Relaxed structures: Pa-3 MgSe2(100) on Fd-3m Si(110)

3 cells of MgSe2(100) on 6 of Si(110), with [010] along [1-1-2]; the film is strained by +3.3% and −2.6% in the plane and +0.1% along its normal. The learned potential PET-MAD placed the film on the substrate, for up to three pairs of terminations. DFT then relaxed up to 6 Å on each side of the interface, with the rest of the substrate held and the rest of the film rigid, and the same atoms of each slab alone.

The interface (12 H, 36 Mg, 72 Se and 144 Si atoms), relaxed in r2SCAN+rVV10:
264
Lattice="3.8403 5.431 0 -15.3612 10.862 0 0 0 56" pbc="T T F"
H 0.008 2.223 7.075
H -5.749 4.58 7.075
H -1.909 4.58 7.075
H 1.932 4.58 7.075
H -7.672 7.654 7.075
H -3.832 7.654 7.075
H 0.008 7.654 7.075
H -13.43 10.011 7.075
H -9.589 10.011 7.075
H -5.749 10.011 7.075
H -11.513 13.085 7.075
H -7.672 13.085 7.075
Si 0.008 1.355 8.292
Si -5.753 5.451 8.291
Si -1.913 5.451 8.291
Si 1.927 5.451 8.291
Si -7.672 6.786 8.292
Si -3.832 6.786 8.292
Si 0.008 6.786 8.292
Si -13.434 10.882 8.291
Si -9.593 10.882 8.291
Si -5.753 10.882 8.291
Si -11.513 12.217 8.292
Si -7.672 12.217 8.292
Si -3.834 2.723 10.191
Si 0.006 2.723 10.191
Si -5.754 4.077 10.19
Si -1.914 4.077 10.19
Si 1.927 4.077 10.19
Si -11.515 8.154 10.191
Si -7.675 8.154 10.191
Si -3.834 8.154 10.191
Si -13.434 9.508 10.19
Si -9.594 9.508 10.19
Si -5.754 9.508 10.19
Si -11.515 13.585 10.191
Si 0.004 1.359 12.104
Si -5.758 5.435 12.105
Si -1.918 5.435 12.105
Si 1.922 5.435 12.105
Si -7.677 6.79 12.104
Si -3.836 6.79 12.104
Si 0.004 6.79 12.104
Si -13.439 10.866 12.105
Si -9.598 10.866 12.105
Si -5.758 10.866 12.105
Si -11.517 12.221 12.104
Si -7.677 12.221 12.104
Si -3.84 2.716 14.018
Si 0 2.716 14.018
Si -5.76 4.073 14.018
Si -1.92 4.073 14.018
Si 1.92 4.073 14.018
Si -11.521 8.147 14.018
Si -7.681 8.146 14.018
Si -3.84 8.146 14.018
Si -13.441 9.504 14.018
Si -9.601 9.504 14.018
Si -5.76 9.504 14.018
Si -11.521 13.578 14.018
Si 0 1.358 15.938
Si -5.76 5.431 15.938
Si -1.92 5.431 15.938
Si 1.92 5.431 15.938
Si -7.681 6.789 15.938
Si -3.84 6.789 15.938
Si 0 6.789 15.938
Si -13.441 10.862 15.938
Si -9.601 10.862 15.938
Si -5.76 10.862 15.938
Si -11.521 12.22 15.938
Si -7.681 12.22 15.938
Si -3.84 2.715 17.859
Si 0 2.716 17.859
Si -5.76 4.073 17.859
Si -1.92 4.073 17.859
Si 1.92 4.073 17.859
Si -11.521 8.146 17.859
Si -7.681 8.146 17.859
Si -3.84 8.146 17.859
Si -13.441 9.504 17.859
Si -9.601 9.504 17.859
Si -5.76 9.504 17.859
Si -11.521 13.578 17.859
Si 0 1.358 19.779
Si -5.76 5.431 19.779
Si -1.92 5.431 19.779
Si 1.92 5.431 19.779
Si -7.681 6.789 19.779
Si -3.84 6.789 19.779
Si 0 6.789 19.779
Si -13.441 10.862 19.779
Si -9.601 10.862 19.779
Si -5.76 10.862 19.779
Si -11.521 12.22 19.779
Si -7.681 12.22 19.779
Si -3.84 2.715 21.699
Si 0 2.716 21.699
Si -5.76 4.073 21.699
Si -1.92 4.073 21.699
Si 1.92 4.073 21.699
Si -11.521 8.146 21.699
Si -7.681 8.146 21.699
Si -3.84 8.146 21.699
Si -13.441 9.504 21.699
Si -9.601 9.504 21.699
Si -5.76 9.504 21.699
Si -11.521 13.578 21.699
Si 0 1.358 23.619
Si -5.76 5.431 23.619
Si -1.92 5.431 23.619
Si 1.92 5.431 23.619
Si -7.681 6.789 23.619
Si -3.84 6.789 23.619
Si 0 6.789 23.619
Si -13.441 10.862 23.619
Si -9.601 10.862 23.619
Si -5.76 10.862 23.619
Si -11.521 12.22 23.619
Si -7.681 12.22 23.619
Si -0.031 2.693 25.549
Si -5.734 4.084 25.531
Si -11.53 8.163 25.512
Si -7.658 8.153 25.536
Si -13.441 9.505 25.535
Si -9.594 9.488 25.51
Si -5.738 9.502 25.523
Si -1.961 4.058 25.568
Si 1.889 4.052 25.558
Si -0.02 8.105 25.55
Si -3.809 8.155 25.554
Si -11.529 13.579 25.568
Si -0.047 1.291 27.446
Si -5.697 5.433 27.445
Si -7.628 6.732 27.41
Si -13.417 10.897 27.422
Si -9.622 10.858 27.395
Si -5.733 10.873 27.415
Si -7.667 12.184 27.408
Si -1.986 5.393 27.531
Si 1.849 5.424 27.478
Si -3.835 6.845 27.521
Si -0.084 6.761 27.491
Si -11.489 12.266 27.545
Si 1.797 3.86 29.231
Si -7.528 8.239 29.173
Si -11.514 8.258 29.171
Si -2.052 3.757 29.259
Si -3.791 8.467 29.265
Si -9.491 9.457 29.295
Si -9.612 14.941 29.335
Si -0.085 2.454 29.449
Si -5.744 9.756 29.446
Si -5.658 4.281 29.454
Si -0.2 7.966 29.477
Si -11.534 13.555 29.568
Se -9.113 10.965 30.972
Se -12.798 11.139 30.982
Se -3.684 7.466 31.444
Se -1.905 4.523 31.534
Se -7.286 7.688 31.474
Se 1.76 4.174 31.637
Mg -5.779 5.546 31.87
Mg -0.967 7.067 31.938
Mg -6.543 10.438 31.945
Mg -0.419 2.31 32.123
Mg -10.899 9.584 32.317
Mg -11.12 14.1 32.345
Se -9.353 7.4 32.629
Se -4.006 9.459 32.744
Se -3.878 4.01 32.837
Se 1.342 6.174 32.843
Se -14.302 11.172 32.865
Se -8.807 13.28 32.916
Se -5.777 6.796 34.528
Se -2.006 6.655 34.57
Se -7.271 10.205 34.595
Se -0.57 3.316 34.656
Se -10.77 10.604 34.733
Se -12.297 13.844 34.707
Mg 1.469 5.063 35.345
Mg -8.181 7.667 35.267
Mg -3.725 8.555 35.285
Mg -8.731 12.351 35.32
Mg -3.016 4.165 35.364
Mg -13.232 11.306 35.353
Se -5.328 10.582 35.927
Se -0.3 1.359 35.984
Se -5.511 4.926 35.972
Se -0.158 7.067 36.013
Se -10.542 8.62 36.03
Se -10.415 14.296 36.088
Se 1.581 4.059 37.859
Se -2.083 4.314 37.854
Se -3.54 7.679 37.859
Se -7.204 7.935 37.854
Se -8.66 11.3 37.859
Se -12.324 11.555 37.854
Mg -0.477 2.309 38.545
Mg -5.597 5.929 38.545
Mg -1.113 6.836 38.543
Mg -10.718 9.55 38.545
Mg -6.234 10.457 38.543
Mg -11.354 14.078 38.543
Se -3.988 3.921 39.225
Se 1.314 5.992 39.224
Se -9.108 7.542 39.225
Se -3.806 9.613 39.224
Se -14.228 11.163 39.225
Se -8.927 13.234 39.224
Se -0.605 3.277 41.08
Se -2.068 6.638 41.078
Se -5.726 6.898 41.08
Se -7.189 10.258 41.078
Se -10.846 10.519 41.08
Se -12.309 13.879 41.078
Mg -3.033 4.119 41.761
Mg 1.447 5.027 41.762
Mg -8.154 7.739 41.761
Mg -3.674 8.647 41.762
Mg -13.274 11.36 41.761
Mg -8.794 12.268 41.762
Se -0.338 1.346 42.447
Se -5.458 4.967 42.447
Se -0.165 7.031 42.449
Se -10.578 8.588 42.447
Se -5.285 10.652 42.449
Se -10.405 14.273 42.449
Se 1.581 4.059 44.304
Se -2.083 4.314 44.299
Se -3.54 7.679 44.304
Se -7.204 7.935 44.299
Se -8.66 11.3 44.304
Se -12.324 11.555 44.299
Mg -0.464 2.352 45.03
Mg -5.584 5.973 45.03
Mg -1.15 6.81 45.031
Mg -10.705 9.594 45.03
Mg -6.27 10.431 45.031
Mg -11.391 14.051 45.031
Se -4.024 3.905 45.608
Se 1.316 6.026 45.61
Se -9.144 7.526 45.608
Se -3.805 9.647 45.61
Se -14.264 11.146 45.608
Se -8.925 13.267 45.61
Se -0.546 3.236 47.653
Se -2.008 6.595 47.656
Se -5.666 6.857 47.653
Se -7.129 10.215 47.656
Se -10.787 10.478 47.653
Se -12.249 13.836 47.656
Mg -3.083 3.985 48.032
Mg 1.558 5.118 48.036
Mg -8.204 7.606 48.032
Mg -3.563 8.739 48.036
Mg -13.324 11.227 48.032
Mg -8.683 12.36 48.036
Se -0.251 1.256 48.965
Se -5.372 4.876 48.965
Se -0.046 6.978 48.973
Se -10.492 8.497 48.965
Se -5.166 10.598 48.973
Se -10.287 14.219 48.973

The strained slab of Pa-3 MgSe2(100) alone (36 Mg and 72 Se atoms), relaxed in r2SCAN+rVV10:
108
Lattice="3.8403 5.431 0 -15.3612 10.862 0 0 0 30.72" pbc="T T F"
Se 1.696 3.938 6.521
Se -1.967 4.188 6.52
Se -3.424 7.558 6.521
Se -7.087 7.808 6.52
Se -8.544 11.179 6.521
Se -12.207 11.429 6.521
Mg -0.322 2.361 7.46
Mg -5.442 5.981 7.461
Mg -1.153 6.616 7.46
Mg -10.562 9.602 7.461
Mg -6.273 10.237 7.46
Mg -11.393 13.858 7.461
Se -3.916 3.83 7.859
Se 1.384 5.894 7.861
Se -9.037 7.451 7.859
Se -3.736 9.515 7.861
Se -14.157 11.072 7.859
Se -8.857 13.136 7.861
Se -0.59 3.248 9.897
Se -2.079 6.573 9.896
Se -5.71 6.869 9.897
Se -7.199 10.194 9.896
Se -10.831 10.489 9.897
Se -12.32 13.815 9.896
Mg -3.061 4.046 10.479
Mg 1.466 5.014 10.482
Mg -8.181 7.667 10.479
Mg -3.654 8.635 10.482
Mg -13.301 11.287 10.479
Mg -8.775 12.256 10.482
Se -0.338 1.292 11.222
Se -5.458 4.913 11.221
Se -0.15 6.987 11.22
Se -10.579 8.533 11.222
Se -5.271 10.608 11.22
Se -10.391 14.229 11.22
Se -2.085 4.274 13.049
Se -7.206 7.894 13.049
Se -12.326 11.515 13.049
Se 1.579 4.018 13.054
Se -3.542 7.639 13.054
Se -8.662 11.259 13.054
Mg -0.479 2.268 13.739
Mg -5.599 5.889 13.739
Mg -1.116 6.796 13.738
Mg -10.72 9.509 13.739
Mg -6.236 10.416 13.738
Mg -11.356 14.037 13.738
Se -3.99 3.881 14.419
Se 1.312 5.952 14.418
Se -9.11 7.502 14.419
Se -3.808 9.573 14.418
Se -14.23 11.122 14.419
Se -8.929 13.193 14.418
Se -0.607 3.237 16.274
Se -2.07 6.597 16.273
Se -5.728 6.858 16.274
Se -7.191 10.218 16.273
Se -10.848 10.478 16.274
Se -12.311 13.838 16.273
Mg -3.035 4.078 16.955
Mg 1.445 4.986 16.957
Mg -8.156 7.699 16.955
Mg -3.676 8.607 16.957
Mg -13.276 11.319 16.955
Mg -8.796 12.227 16.957
Se -0.34 1.306 17.642
Se -5.46 4.926 17.642
Se -0.167 6.99 17.644
Se -10.581 8.547 17.642
Se -5.287 10.611 17.644
Se -10.408 14.232 17.644
Se 1.579 4.018 19.499
Se -2.085 4.274 19.494
Se -3.542 7.639 19.499
Se -7.206 7.894 19.494
Se -8.662 11.259 19.499
Se -12.326 11.515 19.494
Mg -0.466 2.312 20.225
Mg -5.586 5.932 20.225
Mg -1.152 6.769 20.225
Mg -10.707 9.553 20.225
Mg -6.272 10.39 20.225
Mg -11.393 14.011 20.225
Se -4.026 3.864 20.803
Se 1.314 5.985 20.805
Se -9.146 7.485 20.803
Se -3.807 9.606 20.805
Se -14.267 11.106 20.803
Se -8.927 13.227 20.805
Se -0.548 3.196 22.847
Se -5.668 6.816 22.847
Se -10.789 10.437 22.847
Se -2.01 6.554 22.85
Se -7.131 10.175 22.85
Se -12.251 13.795 22.85
Mg -3.085 3.945 23.227
Mg 1.555 5.077 23.231
Mg -8.206 7.565 23.227
Mg -3.565 8.698 23.231
Mg -13.326 11.186 23.227
Mg -8.685 12.319 23.231
Se -0.253 1.215 24.16
Se -5.374 4.836 24.16
Se -0.048 6.937 24.168
Se -10.494 8.456 24.16
Se -5.168 10.558 24.168
Se -10.289 14.178 24.168
